Relaxed structures from a DFT study of these cases:
- the reaction Hf* + 4 F* + 2 Sn(acac)2(g) → Hf vacancy + HfF2(acac)2(g) + 2 SnF(acac)(g) at a top Hf atom (originally bonded to 5 F and 1 O) on amorphous HfO2 with 6.7 F per nm²
- the reaction Hf(acac)* + F* + Sn(acac)2(g) → Hf(acac)2* + SnF(acac)(g) at a top Hf atom (originally bonded to 5 F and 1 O) on amorphous HfO2 with 6.7 F per nm²
- a top Hf atom (originally bonded to 5 F and 1 O) carrying 1 acac (the surface has 1 F fewer) on amorphous HfO2 with 6.7 F per nm²
- a top Hf atom (originally bonded to 5 F and 1 O) carrying 2 acac (the surface has 2 F fewer) on amorphous HfO2 with 6.7 F per nm²
- the reaction Hf* + 4 F* + 2 Hacac(g) → Hf vacancy + HfF2(acac)2(g) + 2 HF(g) at a top Hf atom (originally bonded to 5 F and 1 O) on amorphous HfO2 with 6.7 F per nm²
- the reaction Hf* + 4 F* → Hf vacancy + HfF4(g) at a top Hf atom (originally bonded to 5 F and 1 O) on amorphous HfO2 with 6.7 F per nm²
- the reaction Hf(acac)2* + 2 F* → Hf vacancy + HfF2(acac)2(g) at a top Hf atom (originally bonded to 5 F and 1 O) on amorphous HfO2 with 6.7 F per nm²
- the reaction Hf(acac)* + F* + Hacac(g) → Hf(acac)2* + HF(g) at a top Hf atom (originally bonded to 5 F and 1 O) on amorphous HfO2 with 6.7 F per nm²

They can include metastable forms and reference structures, such as a clean host or a free molecule. Learned potentials proposed many of the starting structures, and made any amorphous part.

A slab (C10F6H20Hf28O59), relaxed in r2SCAN+rVV10 with the first 49 atoms held:
123
Lattice="11.0452 0 0 -0.3012 10.8186 0 0 0 32.5" pbc="T T F"
H 3.936 6.808 6
O 4.147 7.473 6.655
H 0.503 1.544 7.021
H 2.618 3.776 7.005
O 1.034 0.885 7.479
O 1.971 3.436 7.627
H 6.892 8.544 7.691
O 1.544 9.102 7.869
O 9.528 8.735 8.066
Hf 3.057 7.979 8.209
H 4.377 10.627 8.22
O 2.018 6.307 8.3
O 4.565 9.685 8.312
O 6.901 8.257 8.61
Hf -0.088 9.996 8.559
O 10.165 4.413 8.75
Hf 2.333 1.742 8.914
O 4.261 1.958 8.916
Hf 1.026 4.792 8.981
H 6.879 6.044 8.958
O 9.872 0.572 9.287
O 6.962 5.309 9.578
O 7.571 2.533 9.751
Hf 8.725 8.243 9.782
O 1.72 0.124 9.932
Hf 5.617 9.168 10.042
O 1.548 3.061 10.13
Hf 8.717 4.309 10.109
O 3.958 7.954 10.117
Hf 5.618 2.347 10.356
O 9.403 6.454 10.389
O 10.53 9.066 10.431
O 5.564 0.263 10.567
Hf 8.797 1.012 10.78
O 7.66 9.826 10.836
O 0.983 5.385 10.872
O 5.046 4.194 10.951
O 6.887 7.56 10.973
O 9.74 2.813 11.216
Hf 6.206 5.764 11.69
O 1.466 8.172 11.661
Hf 0.733 10.249 11.7
Hf -0.152 6.857 11.828
Hf 0.517 3.438 11.92
O 7.726 4.499 11.956
O 4.279 2.079 12.061
O 6.846 1.814 12.203
Hf 3.387 7.977 12.179
O 5.192 9.052 12.168
O 9.96 0.179 12.255
O 0.991 1.505 12.352
O 4.173 6.15 12.358
O 10.291 5.055 12.608
O 2.79 10.207 12.587
Hf 5.144 0.309 12.667
Hf 7.377 8.706 12.74
Hf 4.022 3.965 12.789
O 9.412 8.115 12.806
O 2.035 4.159 13.193
O 6.841 6.842 13.396
O 6.672 10.435 13.53
Hf 7.374 3.16 13.628
O 5.768 4.37 13.616
O 0.429 9.903 13.721
O 0.405 6.863 13.94
Hf 10.726 1.065 13.979
O -0.066 3.152 14.209
O 8.81 1.778 14.322
O 2.978 8.131 14.252
O 3.754 2.827 14.548
O 4.433 0.2 14.592
Hf 10.285 5.133 14.587
O 8.303 4.742 14.743
Hf 10.133 8.611 14.746
Hf 2.238 10.138 14.756
O 7.903 8.671 14.895
O 1.508 1.207 15.031
O 6.448 1.84 15.119
Hf 1.869 3.287 15.093
Hf 7.851 0.174 15.199
Hf 7.487 6.61 15.254
O 9.572 10.512 15.349
Hf 1.897 6.868 15.388
O 3.379 5.436 15.499
O 9.495 6.822 15.633
O 0.847 5.01 15.835
F 5.496 7.155 15.794
O 0.956 8.648 15.865
Hf 4.627 1.73 15.965
F 5.304 3.768 16.43
F 3.28 0.013 16.652
F 2.773 2.738 16.853
F 6.864 5.606 16.943
F 6.752 10.658 16.944
Hf 4.667 5.592 16.953
O 2.827 6.99 17.42
O 5.032 1.755 18.037
H 0.825 8.773 18.124
H 0.393 7.091 18.321
O 3.922 4.52 18.546
O 5.301 6.892 18.559
C 2.467 7.518 18.554
C 1.034 7.881 18.722
H 1.313 4.586 18.882
C 4.459 1.598 19.154
H 4.002 10.32 19.205
C 3.209 3.785 19.308
C 4.743 7.493 19.515
C 3.362 7.75 19.584
C 3.557 2.503 19.737
C 4.727 0.291 19.831
C 1.915 4.381 19.774
H 0.792 8.064 19.767
H 5.806 0.13 19.85
H 6.453 8.53 20.204
H 2.093 5.335 20.273
H 1.361 3.713 20.429
H 2.977 8.22 20.478
H 2.975 2.112 20.561
C 5.643 7.934 20.628
H 4.313 0.232 20.836
H 6.101 7.05 21.078
H 5.123 8.507 21.392

A slab (C10F6H20Hf28O59), relaxed in r2SCAN+rVV10 with the first 49 atoms held:
123
Lattice="11.0452 0 0 -0.3012 10.8186 0 0 0 32.5" pbc="T T F"
H 3.936 6.808 6
O 4.147 7.473 6.655
H 0.503 1.544 7.021
H 2.618 3.776 7.005
O 1.034 0.885 7.479
O 1.971 3.436 7.627
H 6.892 8.544 7.691
O 1.544 9.102 7.869
O 9.528 8.735 8.066
Hf 3.057 7.979 8.209
H 4.377 10.627 8.22
O 2.018 6.307 8.3
O 4.565 9.685 8.312
O 6.901 8.257 8.61
Hf -0.088 9.996 8.559
O 10.165 4.413 8.75
Hf 2.333 1.742 8.914
O 4.261 1.958 8.916
Hf 1.026 4.792 8.981
H 6.879 6.044 8.958
O 9.872 0.572 9.287
O 6.962 5.309 9.578
O 7.571 2.533 9.751
Hf 8.725 8.243 9.782
O 1.72 0.124 9.932
Hf 5.617 9.168 10.042
O 1.548 3.061 10.13
Hf 8.717 4.309 10.109
O 3.958 7.954 10.117
Hf 5.618 2.347 10.356
O 9.403 6.454 10.389
O 10.53 9.066 10.431
O 5.564 0.263 10.567
Hf 8.797 1.012 10.78
O 7.66 9.826 10.836
O 0.983 5.385 10.872
O 5.046 4.194 10.951
O 6.887 7.56 10.973
O 9.74 2.813 11.216
Hf 6.206 5.764 11.69
O 1.466 8.172 11.661
Hf 0.733 10.249 11.7
Hf -0.152 6.857 11.828
Hf 0.517 3.438 11.92
O 7.726 4.499 11.956
O 4.279 2.079 12.061
O 6.846 1.814 12.203
Hf 3.387 7.977 12.179
O 5.192 9.052 12.168
O 9.96 0.179 12.255
O 0.991 1.505 12.351
O 4.173 6.15 12.358
O 10.291 5.055 12.608
O 2.79 10.207 12.587
Hf 5.144 0.309 12.667
Hf 7.377 8.706 12.741
Hf 4.022 3.966 12.79
O 9.412 8.115 12.806
O 2.035 4.159 13.193
O 6.842 6.842 13.396
O 6.672 10.435 13.53
Hf 7.373 3.16 13.628
O 5.769 4.37 13.615
O 0.429 9.903 13.721
O 0.404 6.863 13.94
Hf 10.726 1.065 13.979
O -0.065 3.152 14.208
O 8.811 1.778 14.323
O 2.978 8.131 14.252
O 3.754 2.826 14.547
O 4.433 0.199 14.593
Hf 10.284 5.133 14.586
O 8.302 4.742 14.744
Hf 10.133 8.611 14.746
Hf 2.238 10.139 14.756
O 7.903 8.671 14.895
O 1.508 1.207 15.03
O 6.448 1.84 15.119
Hf 1.869 3.288 15.092
Hf 7.852 0.175 15.198
Hf 7.487 6.61 15.254
O 9.572 10.512 15.349
Hf 1.897 6.868 15.386
O 3.378 5.433 15.495
O 9.494 6.822 15.632
O 0.846 5.009 15.835
F 5.494 7.154 15.791
O 0.957 8.648 15.865
Hf 4.627 1.731 15.965
F 5.303 3.769 16.428
F 3.281 0.015 16.652
F 2.774 2.738 16.853
F 6.862 5.608 16.945
F 6.758 10.66 16.946
Hf 4.665 5.593 16.951
O 2.824 6.983 17.417
O 5.04 1.756 18.035
H 0.793 8.723 18.108
H 0.391 7.037 18.333
O 3.927 4.52 18.547
O 5.294 6.9 18.555
C 2.458 7.504 18.553
C 1.019 7.845 18.719
H 1.314 4.573 18.872
C 4.469 1.599 19.154
H 3.983 10.323 19.227
C 3.214 3.782 19.306
C 4.732 7.495 19.514
C 3.35 7.743 19.584
C 3.568 2.504 19.739
H 5.815 0.116 19.823
C 4.738 0.293 19.833
C 1.913 4.37 19.765
H 0.775 8.039 19.762
H 6.465 8.494 20.207
H 2.083 5.323 20.269
H 1.36 3.696 20.416
H 2.961 8.205 20.48
H 2.986 2.111 20.563
C 5.629 7.935 20.63
H 4.352 0.249 20.85
H 6.05 7.047 21.108
H 5.115 8.539 21.373

A slab (C10F6H20Hf28O59), relaxed in r2SCAN+rVV10 with the first 49 atoms held:
123
Lattice="11.0452 0 0 -0.3012 10.8186 0 0 0 32.5" pbc="T T F"
H 3.936 6.808 6
O 4.147 7.473 6.655
H 0.503 1.544 7.021
H 2.618 3.776 7.005
O 1.034 0.885 7.479
O 1.971 3.436 7.627
H 6.892 8.544 7.691
O 1.544 9.102 7.869
O 9.528 8.735 8.066
Hf 3.057 7.979 8.209
H 4.377 10.627 8.22
O 2.018 6.307 8.3
O 4.565 9.685 8.312
O 6.901 8.257 8.61
Hf -0.088 9.996 8.559
O 10.165 4.413 8.75
Hf 2.333 1.742 8.914
O 4.261 1.958 8.916
Hf 1.026 4.792 8.981
H 6.879 6.044 8.958
O 9.872 0.572 9.287
O 6.962 5.309 9.578
O 7.571 2.533 9.751
Hf 8.725 8.243 9.782
O 1.72 0.124 9.932
Hf 5.617 9.168 10.042
O 1.548 3.061 10.13
Hf 8.717 4.309 10.109
O 3.958 7.954 10.117
Hf 5.618 2.347 10.356
O 9.403 6.454 10.389
O 10.53 9.066 10.431
O 5.564 0.263 10.567
Hf 8.797 1.012 10.78
O 7.66 9.826 10.836
O 0.983 5.385 10.872
O 5.046 4.194 10.951
O 6.887 7.56 10.973
O 9.74 2.813 11.216
Hf 6.206 5.764 11.69
O 1.466 8.172 11.661
Hf 0.733 10.249 11.7
Hf -0.152 6.857 11.828
Hf 0.517 3.438 11.92
O 7.726 4.499 11.956
O 4.279 2.079 12.061
O 6.846 1.814 12.203
Hf 3.387 7.977 12.179
O 5.192 9.052 12.168
O 9.934 0.185 12.279
O 0.97 1.494 12.35
O 4.172 6.14 12.356
Hf 5.159 0.317 12.642
O 10.289 5.034 12.6
O 2.766 10.192 12.584
Hf 7.379 8.699 12.749
Hf 4.031 3.963 12.801
O 9.411 8.113 12.797
O 2.045 4.099 13.197
O 6.836 6.853 13.427
O 6.68 10.469 13.517
Hf 7.383 3.184 13.619
O 5.768 4.375 13.635
O 0.409 9.889 13.724
O 0.421 6.84 13.911
Hf 10.728 1.059 13.999
O 2.984 8.089 14.234
O -0.051 3.135 14.253
O 8.788 1.767 14.359
O 4.44 0.113 14.552
O 3.797 2.754 14.562
Hf 10.281 5.131 14.58
Hf 10.117 8.615 14.743
O 8.307 4.736 14.775
Hf 2.217 10.094 14.751
O 7.882 8.717 14.857
O 1.537 1.161 15.011
O 6.401 1.93 15.053
Hf 1.898 3.304 15.132
Hf 7.801 0.191 15.19
Hf 7.472 6.647 15.332
O 3.298 5.169 15.427
Hf 1.912 6.839 15.378
O 9.535 10.518 15.384
O 9.508 6.825 15.567
F 5.422 6.933 15.799
Hf 4.6 1.596 15.9
O 0.82 5.013 15.858
O 0.952 8.6 15.858
F 3.063 10.791 16.656
F 6.534 0.132 16.785
F 2.768 2.535 16.851
O 6.782 5.254 16.901
Hf 4.538 5.423 16.934
F 5.053 3.407 17.048
F 3.09 7.068 17.079
H 7.777 2.881 17.167
O 7.679 7.718 17.32
C 7.642 4.877 17.826
C 7.731 3.42 18.117
C 8.274 7.207 18.293
O 3.178 4.783 18.386
C 8.409 5.799 18.491
H 6.829 3.075 18.625
H 8.601 3.194 18.731
O 5.156 6.517 18.672
H 9.922 8.377 18.884
H 0.622 4.985 18.975
H 9.069 5.45 19.273
C 8.923 8.141 19.269
H 8.36 9.072 19.314
C 2.646 5.378 19.382
C 4.48 6.971 19.652
H 5.237 8.938 19.693
C 1.319 4.836 19.806
H 1.4 3.758 19.956
C 3.235 6.461 20.034
H 9.035 7.704 20.261
C 5.105 8.109 20.394
H 0.935 5.316 20.704
H 6.102 7.815 20.731
H 2.724 6.906 20.875
H 4.51 8.437 21.243

A slab (C10F6H20Hf28O59), relaxed in r2SCAN+rVV10 with the first 49 atoms held:
123
Lattice="11.0452 0 0 -0.3012 10.8186 0 0 0 32.5" pbc="T T F"
H 3.936 6.808 6
O 4.147 7.473 6.655
H 0.503 1.544 7.021
H 2.618 3.776 7.005
O 1.034 0.885 7.479
O 1.971 3.436 7.627
H 6.892 8.544 7.691
O 1.544 9.102 7.869
O 9.528 8.735 8.066
Hf 3.057 7.979 8.209
H 4.377 10.627 8.22
O 2.018 6.307 8.3
O 4.565 9.685 8.312
O 6.901 8.257 8.61
Hf -0.088 9.996 8.559
O 10.165 4.413 8.75
Hf 2.333 1.742 8.914
O 4.261 1.958 8.916
Hf 1.026 4.792 8.981
H 6.879 6.044 8.958
O 9.872 0.572 9.287
O 6.962 5.309 9.578
O 7.571 2.533 9.751
Hf 8.725 8.243 9.782
O 1.72 0.124 9.932
Hf 5.617 9.168 10.042
O 1.548 3.061 10.13
Hf 8.717 4.309 10.109
O 3.958 7.954 10.117
Hf 5.618 2.347 10.356
O 9.403 6.454 10.389
O 10.53 9.066 10.431
O 5.564 0.263 10.567
Hf 8.797 1.012 10.78
O 7.66 9.826 10.836
O 0.983 5.385 10.872
O 5.046 4.194 10.951
O 6.887 7.56 10.973
O 9.74 2.813 11.216
Hf 6.206 5.764 11.69
O 1.466 8.172 11.661
Hf 0.733 10.249 11.7
Hf -0.152 6.857 11.828
Hf 0.517 3.438 11.92
O 7.726 4.499 11.956
O 4.279 2.079 12.061
O 6.846 1.814 12.203
Hf 3.387 7.977 12.179
O 5.192 9.052 12.168
O 9.96 0.181 12.258
O 0.989 1.504 12.348
O 4.178 6.152 12.359
O 10.285 5.052 12.602
O 2.792 10.206 12.594
Hf 5.137 0.306 12.666
Hf 7.384 8.711 12.737
Hf 4.024 3.967 12.79
O 9.411 8.119 12.811
O 2.036 4.156 13.18
O 6.849 6.842 13.387
O 6.675 10.438 13.528
Hf 7.374 3.16 13.618
O 5.774 4.374 13.609
O 0.433 9.903 13.726
O 0.394 6.862 13.94
Hf 10.739 1.072 13.983
O -0.054 3.162 14.215
O 8.818 1.791 14.331
O 2.97 8.118 14.255
O 3.762 2.81 14.533
O 4.445 0.187 14.599
Hf 10.281 5.137 14.58
O 8.292 4.741 14.765
Hf 10.142 8.612 14.76
Hf 2.235 10.143 14.771
O 7.888 8.659 14.903
O 1.52 1.215 15.023
O 6.455 1.851 15.124
Hf 1.887 3.331 15.098
Hf 7.853 0.185 15.194
Hf 7.485 6.612 15.239
O 9.567 10.513 15.34
Hf 1.891 6.873 15.407
O 3.306 5.31 15.45
O 9.483 6.818 15.637
F 5.467 7.03 15.746
O 0.811 5.024 15.852
O 0.94 8.638 15.879
Hf 4.626 1.733 15.953
F 5.337 3.823 16.408
F 3.281 0.045 16.647
F 2.788 2.741 16.848
Hf 4.548 5.59 16.946
F 6.772 10.689 16.951
O 6.897 5.718 17.147
F 2.941 7.004 17.235
H 8.586 3.746 17.423
H 9.537 5.215 17.648
O 5.005 1.782 18.039
C 8.766 4.583 18.103
C 7.507 5.362 18.25
O 3.923 4.466 18.528
O 5.097 6.899 18.688
H 3.527 10.348 18.998
C 4.39 1.55 19.119
H 9.128 4.218 19.061
C 3.34 3.819 19.461
H 1.479 4.811 19.484
C 7.013 5.748 19.474
H 5.185 10.594 19.5
C 4.47 0.147 19.636
C 5.914 6.643 19.605
C 3.611 2.5 19.815
C 2.281 4.588 20.194
H 7.575 5.488 20.36
H 2.685 5.549 20.517
H 4.151 0.053 20.673
H 3.084 2.129 20.684
C 5.736 7.359 20.913
H 4.775 7.866 20.931
H 1.872 4.044 21.042
H 6.533 8.098 21.034
H 5.816 6.66 21.747
